Relaxed crystal structures

Y5Ir2Si (I4/mcm), relaxed in r2SCAN:
{"group": "I4/mcm", "cell": {"a": 7.619, "c": 13.227}, "sites": [["Y", "4c", 0, 0, 0], ["Y", "16l", 0.1633, 0.6633, 0.1408], ["Si", "4a", 0, 0, 0.25], ["Ir", "8h", 0.3651, 0.8651, 0]]}

Y5Os2Si (I4/mcm), relaxed in r2SCAN:
{"group": "I4/mcm", "cell": {"a": 7.476, "c": 14.121}, "sites": [["Y", "4c", 0, 0, 0], ["Y", "16l", 0.1767, 0.6767, 0.1406], ["Si", "4a", 0, 0, 0.25], ["Os", "8h", 0.385, 0.885, 0]]}

Hf5AlSi2 (I4/mcm), relaxed in r2SCAN:
{"group": "I4/mcm", "cell": {"a": 6.975, "c": 12.415}, "sites": [["Hf", "4c", 0, 0, 0], ["Hf", "16l", 0.1623, 0.6623, 0.1474], ["Al", "4a", 0, 0, 0.25], ["Si", "8h", 0.3697, 0.8697, 0]]}

Th5AlSi2 (I4/mcm), relaxed in r2SCAN:
{"group": "I4/mcm", "cell": {"a": 7.808, "c": 14.188}, "sites": [["Th", "4c", 0, 0, 0], ["Th", "16l", 0.1721, 0.6721, 0.1427], ["Al", "4a", 0, 0, 0.25], ["Si", "8h", 0.382, 0.882, 0]]}

Th5SnSi2 (I4/mcm), relaxed in r2SCAN:
{"group": "I4/mcm", "cell": {"a": 7.91, "c": 14.313}, "sites": [["Th", "4c", 0, 0, 0], ["Th", "16l", 0.1619, 0.6619, 0.1402], ["Sn", "4a", 0, 0, 0.25], ["Si", "8h", 0.368, 0.868, 0]]}

Y4ZrIr2Si (I4/mcm), relaxed in PBEsol:
{"group": "I4/mcm", "cell": {"a": 7.022, "c": 14.837}, "sites": [["Zr", "4c", 0, 0, 0], ["Y", "16l", 0.1732, 0.6732, 0.1416], ["Si", "4a", 0, 0, 0.25], ["Ir", "8h", 0.3635, 0.8635, 0]]}

Ti4VSiB2 (I4/mcm), relaxed in r2SCAN:
{"group": "I4/mcm", "cell": {"a": 6.001, "c": 11.55}, "sites": [["V", "4c", 0, 0, 0], ["Ti", "16l", 0.1776, 0.6776, 0.1317], ["Si", "4a", 0, 0, 0.25], ["B", "8h", 0.3909, 0.8909, 0]]}

Ti4WSiB2 (I4/mcm), relaxed in r2SCAN:
{"group": "I4/mcm", "cell": {"a": 6.074, "c": 11.447}, "sites": [["W", "4c", 0, 0, 0], ["Ti", "16l", 0.1753, 0.6753, 0.1321], ["Si", "4a", 0, 0, 0.25], ["B", "8h", 0.3905, 0.8905, 0]]}

Zr4MoSi3 (I4/mcm), relaxed in PBEsol:
{"group": "I4/mcm", "cell": {"a": 6.652, "c": 12.8}, "sites": [["Mo", "4c", 0, 0, 0], ["Zr", "16l", 0.1693, 0.6693, 0.1447], ["Si", "4a", 0, 0, 0.25], ["Si", "8h", 0.3692, 0.8692, 0]]}

Zr4VSi3 (I4/mcm), relaxed in r2SCAN:
{"group": "I4/mcm", "cell": {"a": 6.685, "c": 12.977}, "sites": [["V", "4c", 0, 0, 0], ["Zr", "16l", 0.1677, 0.6677, 0.1455], ["Si", "4a", 0, 0, 0.25], ["Si", "8h", 0.3676, 0.8676, 0]]}

Zr4TiSi3 (I4/mcm), relaxed in r2SCAN:
{"group": "I4/mcm", "cell": {"a": 6.8, "c": 12.841}, "sites": [["Ti", "4c", 0, 0, 0], ["Zr", "16l", 0.1688, 0.6688, 0.1456], ["Si", "4a", 0, 0, 0.25], ["Si", "8h", 0.3709, 0.8709, 0]]}

ScZr4Si3 (I4/mcm), relaxed in r2SCAN:
{"group": "I4/mcm", "cell": {"a": 6.959, "c": 12.691}, "sites": [["Sc", "4c", 0, 0, 0], ["Zr", "16l", 0.1682, 0.6682, 0.1475], ["Si", "4a", 0, 0, 0.25], ["Si", "8h", 0.3737, 0.8737, 0]]}

Zr4NbGe2Si (I4/mcm), relaxed in PBEsol:
{"group": "I4/mcm", "cell": {"a": 6.862, "c": 12.568}, "sites": [["Nb", "4c", 0, 0, 0], ["Zr", "16l", 0.1656, 0.6656, 0.1488], ["Si", "4a", 0, 0, 0.25], ["Ge", "8h", 0.3651, 0.8651, 0]]}

Nb5Be2Si (I4/mcm), relaxed in PBEsol:
{"group": "I4/mcm", "cell": {"a": 6.408, "c": 11.477}, "sites": [["Nb", "4c", 0, 0, 0], ["Nb", "16l", 0.1699, 0.6699, 0.1449], ["Si", "4a", 0, 0, 0.25], ["Be", "8h", 0.3806, 0.8806, 0]]}

Nb4VBe2Si (I4/mcm), relaxed in r2SCAN:
{"group": "I4/mcm", "cell": {"a": 6.304, "c": 11.658}, "sites": [["V", "4c", 0, 0, 0], ["Nb", "16l", 0.1705, 0.6705, 0.1421], ["Si", "4a", 0, 0, 0.25], ["Be", "8h", 0.3759, 0.8759, 0]]}

Nb5Ga2Si (I4/mcm), relaxed in PBEsol:
{"group": "I4/mcm", "cell": {"a": 6.65, "c": 11.797}, "sites": [["Nb", "4c", 0, 0, 0], ["Nb", "16l", 0.165, 0.665, 0.155], ["Si", "4a", 0, 0, 0.25], ["Ga", "8h", 0.368, 0.868, 0]]}

Nb4MoBe2Si (I4/mcm), relaxed in r2SCAN:
{"group": "I4/mcm", "cell": {"a": 6.355, "c": 11.647}, "sites": [["Mo", "4c", 0, 0, 0], ["Nb", "16l", 0.1714, 0.6714, 0.1416], ["Si", "4a", 0, 0, 0.25], ["Be", "8h", 0.3791, 0.8791, 0]]}

Nb4WBe2Si (I4/mcm), relaxed in r2SCAN:
{"group": "I4/mcm", "cell": {"a": 6.354, "c": 11.653}, "sites": [["W", "4c", 0, 0, 0], ["Nb", "16l", 0.1707, 0.6707, 0.1418], ["Si", "4a", 0, 0, 0.25], ["Be", "8h", 0.3781, 0.8781, 0]]}
